Relaxed structures from a DFT study of these cases:
- the reaction O-H* + Ru(acac)3 → O-Ru(acac)2* + Hacac (Ru(acac)3 = tris(acetylacetonato)ruthenium) at a full inhibitor layer of (dimethylamino)trimethylsilane (bound by SiMe3(NMe2) + H* → SiC3H9* + C2H7N; 2.8 per nm²), less one molecule per cell, on amorphous SiO2 with 4.1 OH per nm²
- tris(acetylacetonato)ruthenium adsorbed on a full inhibitor layer of (dimethylamino)trimethylsilane (bound by SiMe3(NMe2) + H* → SiC3H9* + C2H7N; 2.8 per nm²), less one molecule per cell, on amorphous SiO2 with 4.1 OH per nm²
- the reaction O-[C3H9Si]* + Ru(acac)3 → O-Ru(acac)2* + [C3H9Si]acac (Ru(acac)3 = tris(acetylacetonato)ruthenium) at a full inhibitor layer of (dimethylamino)trimethylsilane (bound by SiMe3(NMe2) + H* → SiC3H9* + C2H7N; 2.8 per nm²), less one molecule per cell, on amorphous SiO2 with 4.1 OH per nm²
- the reaction O-H* + Ru(acac)3 → O-Ru(acac)2* + Hacac (Ru(acac)3 = tris(acetylacetonato)ruthenium) at a full inhibitor layer of (dimethylamino)trimethylsilane (bound by SiMe3(NMe2) + H* → SiC3H9* + C2H7N; 2.8 per nm²) on amorphous SiO2 with 4.1 OH per nm²
- tris(acetylacetonato)ruthenium adsorbed on a full inhibitor layer of (dimethylamino)trimethylsilane (bound by SiMe3(NMe2) + H* → SiC3H9* + C2H7N; 2.8 per nm²) on amorphous SiO2 with 4.1 OH per nm²
- the reaction O-[C3H9Si]* + Ru(acac)3 → O-Ru(acac)2* + [C3H9Si]acac (Ru(acac)3 = tris(acetylacetonato)ruthenium) at a full inhibitor layer of (dimethylamino)trimethylsilane (bound by SiMe3(NMe2) + H* → SiC3H9* + C2H7N; 2.8 per nm²) on amorphous SiO2 with 4.1 OH per nm²

They can include metastable forms and reference structures, such as a clean host or a free molecule. Learned potentials proposed many of the starting structures, and made any amorphous part.

A slab (C9H36O60Si32), relaxed in r2SCAN+rVV10 with the first 34 atoms held:
137
Lattice="12.0481 0 0 -0.1842 12.0409 0 0 0 27.5" pbc="T T F"
H 6.495 8.504 6
H 1.397 2.37 6.221
H 5.891 4.253 6.189
H 11.44 11.547 6.235
O 0.269 11.591 6.618
O 0.771 2.226 6.933
O 8.161 3.645 7.092
H 10.633 4.226 7.212
Si 6.606 3.958 7.436
Si 6.571 8.685 7.449
Si 0.771 0.764 7.654
O 7.192 10.182 7.743
H 2.94 4.14 7.884
Si 9.444 3.98 8.027
O 5.941 2.668 8.148
O 7.549 7.546 8.092
O 5.076 8.57 8.086
O 2.237 0.405 8.21
O 6.488 5.182 8.481
O 9.145 0.083 8.704
O 11.695 0.874 8.784
O 9.067 5.368 8.81
O 3.884 10.753 8.875
O 9.703 2.679 8.951
Si 7.654 6.183 8.968
Si 7.948 10.878 9
Si 3.326 0.06 9.347
Si 10.2 1.178 9.301
Si 4.285 9.267 9.312
O 8.806 9.659 9.647
O 2.968 8.441 9.835
O 6.863 11.426 10.101
O 5.329 9.28 10.562
O 2.308 11.819 10.685
Si 3.013 4.302 9.327
O 3.041 5.898 9.452
O 4.471 1.161 9.661
Si 5.356 2.515 9.656
O 4.373 3.74 9.991
O 1.796 3.616 10.149
O 7.29 6.453 10.516
Si 2.86 7.019 10.569
O 6.543 2.638 10.758
O 10.337 1.099 10.907
Si 9.212 9.479 11.212
O 1.414 6.774 11.259
O 10.693 10.014 11.502
O 11.738 3.276 11.556
O 4.139 7.038 11.584
O 9.041 3.186 11.745
Si 1.306 3.326 11.669
O 9.007 7.962 11.704
Si 7.114 11.476 11.719
Si 10.451 2.374 11.916
Si 7.671 7.078 11.943
Si 4.971 8.406 11.919
Si 7.601 2.463 11.965
Si 1.994 0.294 12.13
O 7.899 0.88 12.072
O 8.203 10.368 12.091
O 1.97 1.929 12.201
O 0.31 11.832 12.373
O 6.41 7.962 12.531
O 1.718 4.582 12.642
Si 1.185 6.129 12.736
Si 11.378 10.64 12.828
O 5.916 11.215 12.781
O 3.991 9.257 12.878
O 7.986 5.951 13.046
O 11.727 6.134 13.333
O 2.741 11.623 13.256
O 10.69 1.878 13.424
O 7.069 2.878 13.439
O 0.181 9.396 13.419
O 1.946 7.224 13.683
O 10.298 11.317 13.847
Si 3.353 10.287 13.956
Si 1.133 8.482 14.363
Si 5.928 11.325 14.427
Si 10.209 0.763 14.493
Si 8.352 6.16 14.621
H 4.241 3.527 14.668
O 9.714 7.036 14.718
O 6.084 0.853 14.804
O 8.664 1.153 14.828
Si 7.258 1.953 14.776
H 5.199 5.009 14.781
H 6.631 7.548 14.817
H 1.891 1.804 14.939
Si 11.244 6.539 14.86
O 2.269 9.505 14.882
O 4.519 10.74 14.957
O 7.122 10.535 15.147
H 0.806 3.188 15.172
C 4.608 4.292 15.357
O 8.724 4.79 15.387
O 7.116 6.912 15.354
O 0.134 7.759 15.415
C 1.371 2.408 15.687
H 8.045 4.162 15.713
H 3.736 4.823 15.748
O 11.024 0.861 15.856
H 10.569 4.778 15.926
O 11.389 5.293 15.876
O 7.025 2.918 16.057
H 2.133 2.906 16.289
H 9.279 8.615 16.34
H 9.969 10.236 16.373
H 1.337 11.29 16.556
Si 5.609 3.557 16.741
Si 0.264 1.374 16.762
C 9.229 9.581 16.838
Si 7.533 10.318 16.766
H 4.399 1.393 16.931
H 6.185 8.253 17.114
H 8.552 0.559 17.348
C 0.96 11.899 17.381
H 6.796 0.462 17.533
H 6.732 5.642 17.47
H 5.248 9.709 17.484
C 4.674 2.203 17.61
C 6.235 9.246 17.561
C 7.546 11.955 17.662
H 11.128 3.273 17.829
H 9.52 9.441 17.883
H 2 0.129 18.005
H 3.752 2.617 18.028
C 6.195 4.827 17.958
H 0.296 11.27 17.98
C 11.619 2.362 18.179
H 5.247 1.785 18.439
H 5.343 5.265 18.485
H 6.462 9.121 18.624
H 10.889 1.775 18.741
H 6.852 4.375 18.705
H 7.663 11.761 18.732
H 0.361 2.663 18.871

A slab (C24H57O66RuSi32, net moment 1 μB), relaxed in r2SCAN+rVV10 with the first 34 atoms held:
180
Lattice="12.0481 0 0 -0.1842 12.0409 0 0 0 32.5" pbc="T T F"
H 6.495 8.504 6
H 1.397 2.37 6.221
H 5.891 4.253 6.189
H 11.44 11.547 6.236
O 0.269 11.591 6.618
O 0.771 2.226 6.933
O 8.161 3.645 7.092
H 10.633 4.226 7.212
Si 6.606 3.958 7.436
Si 6.571 8.685 7.449
Si 0.771 0.764 7.654
O 7.192 10.182 7.744
H 2.94 4.14 7.884
Si 9.444 3.98 8.027
O 5.941 2.668 8.148
O 7.549 7.546 8.092
O 5.076 8.57 8.086
O 2.237 0.405 8.21
O 6.488 5.182 8.481
O 9.145 0.083 8.704
O 11.695 0.874 8.784
O 9.067 5.368 8.81
O 3.884 10.753 8.875
O 9.703 2.679 8.951
Si 7.654 6.183 8.968
Si 7.948 10.878 9.001
Si 3.326 0.06 9.347
Si 10.2 1.178 9.301
Si 4.285 9.267 9.312
O 8.806 9.659 9.647
O 2.968 8.441 9.835
O 6.863 11.426 10.101
O 5.329 9.28 10.562
O 2.308 11.819 10.685
Si 3.02 4.287 9.326
O 3.02 5.883 9.467
O 4.473 1.161 9.663
Si 5.371 2.51 9.668
O 4.383 3.738 9.997
O 1.8 3.568 10.12
O 7.272 6.44 10.513
Si 2.849 7.02 10.567
O 6.546 2.619 10.789
O 10.351 1.104 10.907
Si 9.212 9.454 11.204
O 1.399 6.785 11.262
O 10.702 9.967 11.484
Si 1.299 3.308 11.639
O 11.731 3.29 11.551
O 4.131 7.042 11.576
O 9.003 7.933 11.684
Si 7.125 11.463 11.723
O 9.046 3.162 11.818
Si 10.466 2.36 11.939
Si 7.652 7.074 11.936
Si 4.968 8.407 11.916
Si 7.599 2.431 12.015
Si 1.996 0.274 12.135
O 7.935 0.854 12.066
O 8.2 10.337 12.086
O 1.937 1.911 12.202
O 0.324 11.783 12.369
O 6.412 7.987 12.511
O 1.756 4.574 12.586
Si 1.2 6.114 12.732
Si 11.376 10.604 12.809
O 5.939 11.226 12.809
O 3.994 9.256 12.881
O 7.93 5.966 13.065
H 4.325 5.172 13.317
O 2.759 11.619 13.26
O 10.788 1.839 13.429
O 11.77 6.049 13.383
O 0.171 9.365 13.431
O 7.042 2.805 13.485
O 1.962 7.218 13.672
O 10.269 11.288 13.788
Si 3.376 10.29 13.965
H 4.716 2.488 14.052
H 2.999 2.302 14.31
H 5.752 5.073 14.32
C 4.699 5.358 14.327
Si 1.146 8.469 14.361
Si 10.243 0.726 14.478
H 4.62 6.425 14.525
Si 5.994 11.279 14.459
Si 8.314 6.276 14.621
O 9.731 7.08 14.607
O 8.74 1.204 14.825
C 3.939 2.526 14.812
Si 7.302 1.977 14.895
Si 11.224 6.531 14.863
H 6.946 8.027 14.857
O 2.283 9.496 14.885
O 6.248 0.755 14.957
H 1.386 4.336 15.004
O 4.557 10.718 14.966
O 7.168 10.383 15.11
O 7.196 7.22 15.324
O 0.164 7.721 15.419
Si 3.788 4.231 15.475
O 8.572 4.942 15.467
H 1.737 1.346 15.558
H 4.126 1.755 15.553
H 7.888 4.246 15.733
O 11.063 0.669 15.839
C 2.024 4.65 15.83
H 10.306 4.933 15.995
O 11.188 5.35 15.96
H 1.829 5.702 16.038
O 7.069 3.009 16.09
H 9.505 8.628 16.058
H 10.183 10.244 16.203
H 1.804 11.843 16.364
C 1.697 0.844 16.525
H 3.858 7.091 16.556
C 9.465 9.546 16.635
H 1.705 4.078 16.703
Si 7.769 10.277 16.681
H 5.509 6.667 16.987
O 4.48 4.342 17.084
H 8.819 0.53 17.201
Si 12.012 0.951 17.154
H 2.427 1.323 17.178
H 11.829 3.426 17.179
C 4.495 6.734 17.375
H 5.539 9.506 17.382
H 7.084 0.417 17.458
H 6.704 8.19 17.483
C 7.837 11.913 17.538
H 8.769 7.013 17.636
C 6.563 9.25 17.66
H 9.79 9.329 17.656
H 4.127 11.399 17.655
C 11.503 2.607 17.82
C 4.031 5.406 17.837
O 5.211 1.614 17.89
H 10.412 2.653 17.864
Ru 6.225 3.331 17.959
O 7.164 5.089 18.024
H -0.145 10.699 18.102
H 4.442 7.468 18.176
C 11.539 11.671 18.442
H 7.992 11.719 18.605
C 8.203 5.293 18.74
C 8.764 6.679 18.673
H 6.68 9.446 18.73
H 10.486 11.558 18.703
C 4.028 11.687 18.7
H 11.898 2.781 18.823
O 2.653 2.945 18.821
C 4.849 0.982 18.933
O 7.652 2.375 18.896
C 3.2 5.255 18.887
H 2.965 11.742 18.95
H 9.773 6.729 19.077
H 8.119 7.366 19.227
H 4.484 10.931 19.342
C 2.551 4.039 19.357
H 2.957 6.167 19.419
H 0.04 11.937 19.351
C 8.831 4.338 19.548
C 8.539 2.978 19.598
O 5.583 3.71 19.789
H 9.761 1.261 19.911
H 9.678 4.675 20.13
C 4.961 1.462 20.25
H 0.757 4.755 20.27
C 9.317 2.065 20.499
C 5.262 2.769 20.605
C 1.661 4.216 20.571
H 4.64 0.795 21.039
H 10.102 2.595 21.034
H 1.38 3.242 20.967
H 8.633 1.603 21.216
H 2.148 4.815 21.343
C 5.183 3.21 22.036
H 4.56 4.103 22.108
H 6.181 3.494 22.38
H 4.786 2.433 22.686

A slab (C16H41O64RuSi31, net moment 1 μB), relaxed in r2SCAN+rVV10 with the first 34 atoms held:
153
Lattice="12.0481 0 0 -0.1842 12.0409 0 0 0 32.5" pbc="T T F"
H 6.495 8.504 6
H 1.397 2.37 6.221
H 5.891 4.253 6.189
H 11.44 11.547 6.236
O 0.269 11.591 6.618
O 0.771 2.226 6.933
O 8.161 3.645 7.092
H 10.633 4.226 7.212
Si 6.606 3.958 7.436
Si 6.571 8.685 7.449
Si 0.771 0.764 7.654
O 7.192 10.182 7.744
H 2.94 4.14 7.884
Si 9.444 3.98 8.027
O 5.941 2.668 8.148
O 7.549 7.546 8.092
O 5.076 8.57 8.086
O 2.237 0.405 8.21
O 6.488 5.182 8.481
O 9.145 0.083 8.704
O 11.695 0.874 8.784
O 9.067 5.368 8.81
O 3.884 10.753 8.875
O 9.703 2.679 8.951
Si 7.654 6.183 8.968
Si 7.948 10.878 9.001
Si 3.326 0.06 9.347
Si 10.2 1.178 9.301
Si 4.285 9.267 9.312
O 8.806 9.659 9.647
O 2.968 8.441 9.835
O 6.863 11.426 10.101
O 5.329 9.28 10.562
O 2.308 11.819 10.685
Si 3.014 4.299 9.327
O 3.038 5.896 9.448
O 4.471 1.161 9.661
Si 5.361 2.515 9.662
O 4.375 3.74 9.99
O 1.797 3.613 10.152
O 7.28 6.461 10.509
Si 2.863 7.017 10.564
O 6.536 2.637 10.778
O 10.339 1.101 10.907
Si 9.205 9.478 11.213
O 1.418 6.774 11.259
O 10.686 10.012 11.501
O 11.732 3.276 11.555
O 4.141 7.033 11.579
Si 1.3 3.321 11.668
O 9.007 7.959 11.701
Si 7.111 11.478 11.72
O 9.035 3.183 11.764
Si 10.445 2.373 11.918
Si 7.673 7.072 11.937
Si 4.976 8.399 11.917
Si 7.593 2.456 11.992
Si 1.996 0.293 12.13
O 7.912 0.875 12.059
O 8.191 10.361 12.094
O 1.962 1.927 12.209
O 0.313 11.825 12.364
O 6.411 7.953 12.532
O 1.708 4.577 12.646
Si 1.182 6.126 12.731
Si 11.389 10.631 12.819
O 5.906 11.237 12.783
O 3.994 9.244 12.882
O 7.993 5.926 13.014
O 11.719 6.142 13.313
O 2.74 11.61 13.251
O 10.701 1.867 13.422
O 0.198 9.383 13.397
O 7.068 2.844 13.472
O 1.944 7.21 13.692
O 10.327 11.3 13.861
Si 3.354 10.277 13.953
Si 1.134 8.475 14.357
Si 5.926 11.332 14.43
Si 10.21 0.75 14.483
Si 8.347 6.109 14.595
O 9.694 7.022 14.702
H 6.587 7.433 14.743
O 8.661 1.084 14.798
Si 7.273 1.943 14.834
Si 11.229 6.541 14.835
O 6.098 0.839 14.857
O 2.267 9.5 14.888
O 4.516 10.734 14.957
O 7.115 10.493 15.111
H 1.408 2.546 15.279
O 8.762 4.742 15.331
O 7.095 6.847 15.315
H 2.115 0.932 15.412
O 0.118 7.76 15.404
H 8.079 4.093 15.674
H 10.559 4.754 15.83
O 11.014 0.882 15.856
O 11.371 5.292 15.855
C 1.672 1.752 15.984
O 7.169 2.927 16.092
H 9.41 8.661 16.129
H 10.001 10.31 16.287
H 2.448 2.15 16.642
C 9.309 9.577 16.706
Si 7.582 10.244 16.697
Si 0.16 1.232 16.93
H 6.396 8.084 17.119
H 5.32 9.464 17.299
H 3.503 11.629 17.257
H 8.617 0.443 17.366
H 0.659 10.912 17.379
H 6.865 0.386 17.522
O 5.002 1.759 17.496
H 11.638 3.573 17.541
C 6.334 9.105 17.494
C 7.593 11.845 17.649
Ru 6.075 3.438 17.691
H 9.628 9.375 17.733
O 7.128 5.1 17.819
H 9.832 6.282 17.876
H 8.333 7.222 17.876
C 11.628 2.606 18.047
C 0.214 11.73 17.951
H 11.29 11.387 18.315
C 3.787 11.857 18.286
C 4.283 1.27 18.425
H 10.61 2.418 18.4
C 8.915 6.495 18.436
H 4.705 11.298 18.488
C 8.135 5.229 18.591
H 6.476 9.078 18.579
H 7.686 11.617 18.716
H 0.845 11.922 18.821
H 0.232 2.684 18.923
O 4.793 4.115 19.036
H 3.016 11.524 18.975
O 7.018 2.483 19.08
H 9.208 6.906 19.404
C 3.778 2.013 19.507
C 8.561 4.262 19.517
C 8.017 3.001 19.714
C 3.98 3.374 19.708
H 9.431 4.511 20.108
H 9.098 1.233 20.178
H 3.098 1.507 20.179
H 2.539 4.834 20.242
C 8.617 2.057 20.712
C 3.194 4.118 20.743
H 7.832 1.625 21.334
H 9.355 2.554 21.337
H 2.59 3.449 21.352
H 3.87 4.691 21.379

A molecule (C8H16O2Si), relaxed in r2SCAN+rVV10:
27
C8H16O2Si
Si 0.08 -0.792 -1.294
C -1.586 -0.891 -2.1
H -2.107 -1.796 -1.777
H -2.205 -0.029 -1.863
H -1.468 -0.956 -3.185
C 1.077 0.74 -1.653
H 0.44 1.591 -1.887
H 1.756 0.561 -2.49
H 1.687 1.013 -0.788
C 1.076 -2.279 -1.838
H 0.582 -3.211 -1.557
H 2.071 -2.28 -1.386
H 1.207 -2.284 -2.923
C 0.956 -1.353 2.459
C 0.241 -0.464 1.495
O -0.063 -1.086 0.366
C -0.083 0.819 1.804
C -0.895 1.705 0.995
C -1.217 3.051 1.604
O -1.325 1.406 -0.115
H 0.346 -2.238 2.653
H 1.17 -0.849 3.399
H 1.889 -1.705 2.013
H 0.231 1.177 2.777
H -1.861 3.616 0.935
H -0.294 3.608 1.785
H -1.705 2.926 2.573
